Relaxed structures from a DFT study of interstitial Al at the Frank partial of vacancy type in Si (Fd-3m)

They can include metastable forms and reference structures, such as a clean host or a free molecule. Learned potentials proposed many of the starting structures, and made any amorphous part.

The defect in the dipole's cell (AlSi616, charge +1), relaxed in r2SCAN:
617
Lattice="21.269 -20.057 -2.2998 19.0102 20.057 1.6686 0 0 15.3992" pbc="T T T"
Si 31.863 -7.087 -0.568
Si 34.039 -6.082 -0.579
Si 34.056 -3.692 -0.59
Si 29.523 -3.449 -0.6
Si 36.279 -2.797 -0.62
Si 29.712 -10.618 -0.456
Si 27.445 -6.896 -0.452
Si 22.989 -13.399 -0.357
Si 23.014 -11.051 -0.366
Si 25.241 -10.198 -0.401
Si 25.257 -7.85 -0.407
Si 20.742 -7.29 -0.363
Si 20.735 -4.982 -0.364
Si 27.422 -4.551 -0.442
Si 22.938 -4.207 -0.379
Si 18.596 -1.134 -0.381
Si 18.437 -17.277 -0.315
Si 20.709 -16.528 -0.334
Si 20.735 -14.179 -0.33
Si 16.206 -13.283 -0.279
Si 16.211 -10.926 -0.279
Si 18.491 -10.325 -0.322
Si 18.503 -8.008 -0.336
Si 14.02 -6.863 -0.285
Si 14.036 -4.533 -0.328
Si 16.343 -4.164 -0.349
Si 22.743 -1.924 -0.305
Si 11.758 -9.682 -0.167
Si 24.854 -1.106 -0.216
Si 24.977 1.164 -0.21
Si 11.729 -7.3 -0.148
Si 7.351 -6.037 -0.067
Si 27.329 1.357 -0.055
Si 7.386 -3.624 -0.034
Si 9.658 -2.879 -0.042
Si 2.815 -0.384 0.048
Si 7.309 0.437 0.133
Si 9.546 -0.347 0.243
Si 32.987 -0.376 1.226
Si 30.847 0.651 1.174
Si 30.755 -3.943 1.336
Si 32.899 -2.843 1.299
Si 13.18 -1.361 1.27
Si 39.702 -0.383 1.311
Si 37.458 0.395 1.29
Si 30.728 -6.368 1.365
Si 15.458 -1.138 1.422
Si 32.933 3.737 1.422
Si 32.946 6.141 1.444
Si 26.367 -13.269 1.536
Si 26.393 -10.895 1.52
Si 28.577 -9.905 1.478
Si 28.61 -7.519 1.469
Si 24.117 -7.152 1.529
Si 24.11 -4.824 1.541
Si 26.298 -3.888 1.515
Si 15.444 1.126 1.516
Si 30.658 3.116 1.546
Si 21.858 -17.29 1.589
Si 24.116 -16.494 1.575
Si 17.322 -14.112 1.637
Si 24.137 -14.133 1.565
Si 19.598 -13.419 1.602
Si 19.622 -11.081 1.598
Si 21.875 -10.32 1.565
Si 21.891 -7.988 1.559
Si 15.108 -7.733 1.634
Si 17.399 -7.234 1.592
Si 17.42 -4.938 1.575
Si 19.639 -4.223 1.564
Si 12.964 -3.645 1.595
Si 19.603 -1.918 1.554
Si 21.744 -1.147 1.615
Si 21.77 1.153 1.629
Si 17.553 1.947 1.587
Si 26.262 6.93 1.634
Si 28.525 7.477 1.597
Si 28.503 9.833 1.579
Si 24.076 10.988 1.629
Si 24.089 13.349 1.635
Si 12.838 -10.615 1.737
Si 15.113 -10.075 1.655
Si 26.083 -1.594 1.684
Si 23.934 1.919 1.706
Si 17.364 4.224 1.67
Si 23.949 4.197 1.663
Si 12.776 4.41 1.732
Si 26.245 4.588 1.674
Si 19.563 5.005 1.662
Si 12.804 6.786 1.746
Si 19.549 7.311 1.672
Si 14.992 7.797 1.708
Si 21.785 8.041 1.658
Si 15.024 10.155 1.71
Si 21.797 10.36 1.654
Si 17.249 11.036 1.684
Si 17.278 13.389 1.682
Si 19.531 14.184 1.665
Si 19.559 16.534 1.673
Si 21.831 17.29 1.667
Si 10.653 -6.352 1.802
Si 10.66 -3.937 1.843
Si 10.566 10.57 1.759
Si 8.403 -6.959 1.853
Si 3.972 -3.55 1.917
Si 6.241 -2.796 1.907
Si 3.99 2.796 1.949
Si 10.693 3.139 1.928
Si 6.227 3.652 1.935
Si 6.237 6.044 1.907
Si 8.418 7.038 1.872
Si 6.192 -0.386 2.034
Si 27.712 0.102 1.961
Si 3.953 0.405 1.985
Si 10.565 0.677 2.224
Si 29.755 -0.626 2.873
Si 12.608 -0.114 3.137
Si 34.038 -3.649 3.226
Si 29.597 -3.127 3.207
Si 36.277 -2.791 3.228
Si 36.338 -0.396 3.21
Si 34.118 0.422 3.17
Si 31.869 -7.085 3.287
Si 34.034 -6.054 3.253
Si 34.045 2.84 3.317
Si 36.311 3.58 3.29
Si 29.715 -10.617 3.396
Si 25.254 -10.168 3.449
Si 25.287 -7.809 3.445
Si 27.479 -6.806 3.401
Si 27.517 -4.423 3.407
Si 16.451 -1.899 3.367
Si 14.233 1.581 3.434
Si 31.873 7.059 3.39
Si 18.44 -17.275 3.538
Si 20.712 -16.524 3.519
Si 20.739 -14.174 3.522
Si 22.995 -13.388 3.494
Si 23.025 -11.036 3.485
Si 18.478 -10.339 3.528
Si 18.492 -8.021 3.514
Si 20.732 -7.301 3.487
Si 20.722 -4.995 3.487
Si 14.034 -4.537 3.521
Si 16.341 -4.167 3.499
Si 22.921 -4.222 3.474
Si 22.757 -1.941 3.533
Si 18.593 -1.136 3.468
Si 18.582 1.163 3.501
Si 29.618 4.088 3.469
Si 29.615 6.485 3.471
Si 25.166 10.131 3.549
Si 27.429 10.724 3.513
Si 16.184 -13.313 3.57
Si 16.196 -10.951 3.571
Si 14.016 -6.87 3.564
Si 24.867 -1.12 3.599
Si 20.733 1.935 3.551
Si 27.326 3.69 3.591
Si 13.98 3.862 3.631
Si 20.656 4.24 3.582
Si 16.167 4.814 3.605
Si 22.868 4.963 3.587
Si 16.162 7.14 3.624
Si 22.886 7.263 3.58
Si 25.17 7.784 3.563
Si 18.386 7.992 3.601
Si 18.402 10.324 3.604
Si 13.884 10.865 3.645
Si 20.653 11.099 3.583
Si 13.913 13.239 3.638
Si 20.679 13.437 3.586
Si 16.133 14.129 3.61
Si 22.954 14.144 3.567
Si 16.154 16.494 3.606
Si 18.41 17.297 3.601
Si 11.756 -9.696 3.681
Si 11.726 -7.311 3.701
Si 24.866 1.149 3.68
Si 11.668 7.475 3.684
Si 11.705 9.862 3.679
Si 7.348 -6.03 3.788
Si 7.385 -3.62 3.819
Si 9.657 -2.878 3.809
Si 27.144 1.383 3.823
Si 9.548 3.883 3.847
Si 9.56 6.31 3.796
Si 2.816 -0.383 3.899
Si 0.569 0.39 3.877
Si 7.363 2.871 3.864
Si 7.31 0.438 3.985
Si 9.547 -0.346 4.094
Si 30.739 0.379 4.894
Si 32.97 -0.42 5.043
Si 30.736 -3.894 5.138
Si 13.177 -1.361 5.119
Si 37.464 0.396 5.147
Si 30.72 -6.335 5.199
Si 32.912 -2.864 5.153
Si 39.706 -0.383 5.166
Si 28.576 -9.895 5.323
Si 28.615 -7.505 5.311
Si 15.454 -1.14 5.27
Si 30.621 2.931 5.292
Si 32.89 3.67 5.258
Si 32.919 6.091 5.292
Si 21.855 -17.29 5.442
Si 24.114 -16.493 5.427
Si 24.138 -14.131 5.415
Si 26.367 -13.265 5.385
Si 19.618 -11.086 5.447
Si 26.395 -10.89 5.368
Si 21.872 -10.321 5.413
Si 21.891 -7.989 5.407
Si 17.391 -7.243 5.441
Si 24.119 -7.147 5.376
Si 17.411 -4.945 5.425
Si 24.119 -4.82 5.384
Si 19.628 -4.23 5.413
Si 26.309 -3.871 5.352
Si 12.962 -3.647 5.444
Si 19.604 -1.925 5.397
Si 21.746 -1.153 5.45
Si 15.451 1.124 5.357
Si 17.561 1.946 5.422
Si 28.542 7.399 5.408
Si 28.512 9.78 5.412
Si 17.312 -14.123 5.486
Si 19.59 -13.425 5.451
Si 15.103 -10.09 5.503
Si 15.1 -7.745 5.483
Si 26.065 -1.584 5.531
Si 21.711 1.147 5.499
Si 17.363 4.221 5.518
Si 23.948 4.186 5.509
Si 26.249 4.574 5.51
Si 19.56 5.002 5.51
Si 26.261 6.912 5.481
Si 19.548 7.309 5.521
Si 21.784 8.04 5.507
Si 21.796 10.359 5.504
Si 17.251 11.036 5.534
Si 24.074 10.987 5.48
Si 24.089 13.349 5.485
Si 17.28 13.388 5.531
Si 19.533 14.184 5.515
Si 19.56 16.534 5.523
Si 21.832 17.291 5.517
Si 12.83 -10.637 5.585
Si 10.652 -6.357 5.649
Si 23.853 1.913 5.583
Si 12.779 4.407 5.581
Si 12.806 6.781 5.594
Si 14.995 7.792 5.559
Si 15.027 10.151 5.561
Si 10.569 10.571 5.611
Si 8.405 -6.976 5.694
Si 10.658 -3.941 5.691
Si 8.419 7.038 5.723
Si 3.972 -3.55 5.768
Si 6.24 -2.794 5.759
Si 27.69 0.117 5.804
Si 3.954 0.406 5.836
Si 3.989 2.797 5.801
Si 10.694 3.137 5.778
Si 6.227 3.653 5.787
Si 6.238 6.044 5.758
Si 6.191 -0.385 5.885
Si 10.569 0.677 6.075
Si 29.719 -0.688 6.736
Si 12.615 -0.111 6.988
Si 34.074 0.401 7.008
Si 31.872 -7.091 7.109
Si 34.038 -6.064 7.1
Si 34.049 -3.665 7.077
Si 29.588 -3.164 7.055
Si 36.279 -2.795 7.077
Si 36.313 -0.399 7.05
Si 36.293 3.568 7.138
Si 29.715 -10.617 7.238
Si 27.476 -6.813 7.246
Si 16.448 -1.902 7.214
Si 34.023 2.818 7.162
Si 31.862 7.03 7.234
Si 22.991 -13.391 7.343
Si 23.022 -11.039 7.333
Si 25.252 -10.171 7.297
Si 25.284 -7.812 7.291
Si 20.727 -7.306 7.335
Si 20.718 -5 7.332
Si 27.505 -4.434 7.251
Si 16.335 -4.17 7.349
Si 22.917 -4.227 7.314
Si 18.589 -1.138 7.31
Si 14.246 1.58 7.282
Si 29.619 3.984 7.267
Si 29.618 6.41 7.293
Si 27.435 10.698 7.345
Si 18.421 -17.279 7.391
Si 20.699 -16.527 7.371
Si 20.733 -14.177 7.371
Si 16.175 -13.323 7.42
Si 16.19 -10.959 7.42
Si 18.473 -10.345 7.376
Si 18.488 -8.027 7.362
Si 14.012 -6.875 7.412
Si 14.03 -4.541 7.37
Si 22.738 -1.948 7.378
Si 24.843 -1.128 7.442
Si 18.546 1.161 7.359
Si 20.686 1.935 7.411
Si 27.316 3.675 7.435
Si 20.653 4.24 7.431
Si 22.867 4.963 7.431
Si 22.885 7.262 7.428
Si 25.171 7.778 7.408
Si 25.167 10.124 7.397
Si 20.653 11.097 7.433
Si 20.679 13.436 7.436
Si 22.953 14.144 7.417
Si 18.409 17.297 7.45
Si 11.753 -9.703 7.525
Si 11.723 -7.316 7.548
Si 24.835 1.138 7.528
Si 13.981 3.86 7.48
Si 16.169 4.809 7.455
Si 16.165 7.135 7.473
Si 11.672 7.469 7.531
Si 18.387 7.989 7.451
Si 11.712 9.853 7.522
Si 18.403 10.322 7.454
Si 13.883 10.874 7.486
Si 13.909 13.254 7.473
Si 16.134 14.13 7.457
Si 16.152 16.494 7.452
Si 7.35 -6.037 7.63
Si 9.562 6.307 7.644
Si 7.386 -3.624 7.665
Si 9.658 -2.88 7.657
Si 0.572 0.39 7.729
Si 27.111 1.375 7.666
Si 7.365 2.87 7.713
Si 9.549 3.881 7.697
Si 2.818 -0.383 7.75
Si 7.311 0.437 7.834
Si 9.547 -0.348 7.942
Si 30.714 0.342 8.72
Si 32.949 -0.452 8.893
Si 30.733 -6.384 9.031
Si 30.75 -3.971 8.956
Si 32.906 -2.898 8.999
Si 13.183 -1.361 8.969
Si 39.698 -0.383 9.011
Si 37.451 0.392 8.987
Si 15.461 -1.139 9.122
Si 32.873 3.649 9.108
Si 32.91 6.075 9.141
Si 26.366 -13.27 9.232
Si 26.392 -10.896 9.215
Si 28.576 -9.907 9.168
Si 28.612 -7.522 9.153
Si 24.113 -7.155 9.222
Si 24.105 -4.828 9.228
Si 26.293 -3.889 9.193
Si 19.59 -1.927 9.245
Si 15.446 1.126 9.218
Si 30.604 2.903 9.156
Si 28.544 7.377 9.231
Si 28.513 9.763 9.247
Si 21.855 -17.291 9.287
Si 24.114 -16.495 9.274
Si 17.304 -14.126 9.337
Si 24.136 -14.134 9.263
Si 19.585 -13.43 9.301
Si 19.614 -11.09 9.295
Si 21.869 -10.326 9.261
Si 21.886 -7.994 9.254
Si 15.1 -7.744 9.331
Si 17.39 -7.243 9.29
Si 17.41 -4.946 9.273
Si 19.628 -4.232 9.26
Si 12.963 -3.646 9.293
Si 21.729 -1.154 9.293
Si 21.686 1.146 9.346
Si 17.556 1.946 9.29
Si 26.26 6.908 9.328
Si 24.076 10.984 9.327
Si 24.09 13.346 9.334
Si 12.828 -10.632 9.433
Si 15.103 -10.088 9.352
Si 26.037 -1.603 9.37
Si 23.822 1.916 9.419
Si 17.364 4.222 9.371
Si 23.943 4.188 9.356
Si 12.779 4.405 9.43
Si 26.245 4.57 9.355
Si 19.562 5.003 9.363
Si 12.807 6.779 9.443
Si 19.549 7.309 9.373
Si 14.995 7.793 9.403
Si 21.785 8.04 9.357
Si 15.027 10.151 9.403
Si 21.797 10.358 9.354
Si 10.571 10.566 9.445
Si 17.251 11.035 9.382
Si 17.279 13.387 9.379
Si 19.532 14.183 9.365
Si 19.558 16.534 9.372
Si 21.831 17.291 9.367
Si 8.407 -6.976 9.538
Si 10.654 -6.357 9.497
Si 10.659 -3.94 9.54
Si 3.971 -3.551 9.616
Si 6.241 -2.797 9.606
Si 27.656 0.097 9.628
Si 3.991 2.796 9.649
Si 10.695 3.135 9.627
Si 6.228 3.653 9.635
Si 6.238 6.045 9.606
Si 8.419 7.038 9.568
Si 6.193 -0.387 9.734
Si 3.955 0.405 9.686
Si 10.567 0.675 9.923
Si 29.651 -0.861 10.46
Si 29.569 -3.275 10.85
Si 12.611 -0.115 10.838
Si 34.071 0.383 10.849
Si 34.042 -6.092 10.943
Si 34.055 -3.705 10.913
Si 36.277 -2.803 10.927
Si 36.313 -0.404 10.894
Si 31.87 -7.105 10.96
Si 33.987 2.808 11.03
Si 36.269 3.562 10.997
Si 29.713 -10.624 11.086
Si 25.247 -10.184 11.145
Si 25.273 -7.829 11.138
Si 27.465 -6.849 11.091
Si 27.484 -4.484 11.084
Si 16.455 -1.898 11.068
Si 14.235 1.58 11.137
Si 29.598 4.02 11.13
Si 29.608 6.435 11.139
Si 31.859 7.035 11.079
Si 18.429 -17.281 11.233
Si 20.704 -16.529 11.215
Si 20.733 -14.179 11.218
Si 22.99 -13.395 11.191
Si 23.018 -11.045 11.181
Si 18.48 -10.337 11.226
Si 18.491 -8.02 11.211
Si 20.729 -7.304 11.183
Si 20.716 -4.999 11.182
Si 14.034 -4.536 11.219
Si 16.342 -4.166 11.199
Si 22.916 -4.23 11.163
Si 22.712 -1.953 11.223
Si 18.597 -1.136 11.167
Si 18.563 1.163 11.222
Si 25.169 10.126 11.245
Si 27.436 10.698 11.183
Si 16.186 -13.299 11.272
Si 16.198 -10.94 11.27
Si 14.017 -6.868 11.261
Si 24.812 -1.127 11.274
Si 20.708 1.935 11.28
Si 27.304 3.684 11.291
Si 13.98 3.862 11.332
Si 20.658 4.241 11.284
Si 16.167 4.815 11.306
Si 22.874 4.964 11.283
Si 16.161 7.141 11.324
Si 22.888 7.263 11.279
Si 25.174 7.779 11.257
Si 18.386 7.991 11.302
Si 18.402 10.323 11.304
Si 13.885 10.863 11.332
Si 20.653 11.098 11.283
Si 13.914 13.237 11.316
Si 20.678 13.436 11.286
Si 16.134 14.126 11.306
Si 22.953 14.143 11.266
Si 16.153 16.491 11.301
Si 18.409 17.296 11.3
Si 11.757 -9.693 11.375
Si 11.727 -7.308 11.398
Si 24.807 1.141 11.354
Si 11.67 7.471 11.378
Si 11.708 9.856 11.366
Si 7.351 -6.039 11.478
Si 7.387 -3.626 11.514
Si 9.658 -2.88 11.507
Si 27.079 1.38 11.465
Si 9.549 3.881 11.545
Si 9.561 6.307 11.491
Si 2.814 -0.384 11.598
Si 0.566 0.389 11.576
Si 7.365 2.869 11.562
Si 7.311 0.437 11.683
Si 9.547 -0.348 11.793
Si 30.803 -0.181 12.405
Si 30.73 -3.98 12.812
Si 13.181 -1.362 12.82
Si 33.071 -0.573 12.755
Si 37.448 0.39 12.837
Si 30.724 -6.4 12.887
Si 32.946 -2.979 12.86
Si 39.696 -0.384 12.86
Si 28.574 -9.918 13.018
Si 28.604 -7.539 13.004
Si 26.295 -3.913 13.035
Si 15.459 -1.138 12.972
Si 32.88 3.706 12.991
Si 32.92 6.119 12.996
Si 21.856 -17.292 13.135
Si 24.115 -16.497 13.123
Si 24.135 -14.136 13.112
Si 19.593 -13.423 13.149
Si 26.365 -13.274 13.082
Si 19.618 -11.084 13.145
Si 26.388 -10.903 13.065
Si 21.871 -10.326 13.112
Si 21.885 -7.994 13.104
Si 17.402 -7.23 13.141
Si 24.111 -7.163 13.072
Si 17.421 -4.935 13.125
Si 24.103 -4.836 13.078
Si 19.64 -4.222 13.114
Si 12.964 -3.647 13.144
Si 19.607 -1.917 13.103
Si 15.443 1.126 13.068
Si 17.552 1.947 13.14
Si 28.541 7.414 13.085
Si 28.511 9.789 13.094
Si 17.316 -14.115 13.185
Si 15.119 -10.064 13.204
Si 15.111 -7.724 13.182
Si 25.936 -1.646 13.23
Si 21.75 -1.147 13.157
Si 21.73 1.153 13.214
Si 30.543 3.304 13.187
Si 17.363 4.225 13.22
Si 23.955 4.196 13.211
Si 26.258 4.583 13.219
Si 19.562 5.004 13.212
Si 26.263 6.922 13.183
Si 19.549 7.31 13.222
Si 21.785 8.041 13.206
Si 21.797 10.36 13.203
Si 17.249 11.036 13.233
Si 24.076 10.986 13.176
Si 24.09 13.348 13.183
Si 17.277 13.388 13.231
Si 19.531 14.183 13.215
Si 19.558 16.534 13.222
Si 21.831 17.29 13.216
Si 12.845 -10.596 13.287
Si 10.654 -6.354 13.348
Si 27.599 0.019 13.346
Si 23.882 1.921 13.29
Si 12.777 4.41 13.281
Si 12.804 6.786 13.294
Si 14.992 7.797 13.257
Si 15.023 10.156 13.258
Si 10.57 10.557 13.299
Si 8.406 -6.972 13.39
Si 10.66 -3.939 13.391
Si 8.418 7.034 13.417
Si 3.972 -3.551 13.466
Si 6.242 -2.798 13.456
Si 3.954 0.404 13.534
Si 3.99 2.795 13.497
Si 10.694 3.138 13.478
Si 6.227 3.651 13.483
Si 6.237 6.041 13.454
Si 6.192 -0.387 13.583
Si 29.447 -1.339 13.773
Si 10.566 0.677 13.773
Al 29.898 1.153 14.306
Si 12.61 -0.114 14.687
Si 34.081 0.41 14.708
Si 36.315 -0.399 14.753
Si 36.3 3.574 14.838
Si 16.455 -1.897 14.918
Si 34.027 2.836 14.866
Si 31.876 7.083 14.942
Si 14.234 1.582 14.987
Si 27.435 10.705 15.041
Si 18.562 1.165 15.067
Si 20.707 1.937 15.124
Si 20.658 4.243 15.133
Si 29.604 4.278 15.112
Si 22.874 4.966 15.134
Si 29.592 6.621 15.062
Si 22.887 7.265 15.129
Si 25.172 7.787 15.11
Si 25.167 10.132 15.096
Si 20.653 11.098 15.133
Si 20.678 13.437 15.135
Si 22.954 14.144 15.115
Si 18.408 17.296 15.149
Si 27.342 3.731 15.158
Si 13.978 3.863 15.182
Si 16.167 4.815 15.155
Si 16.161 7.141 15.174
Si 11.668 7.476 15.233
Si 18.386 7.992 15.151
Si 11.705 9.862 15.226
Si 18.401 10.324 15.154
Si 13.881 10.872 15.19
Si 13.907 13.248 15.181
Si 16.132 14.128 15.159
Si 16.152 16.492 15.153
Si 9.559 6.31 15.344
Si 0.568 0.388 15.424
Si 7.364 2.87 15.412
Si 9.548 3.883 15.396
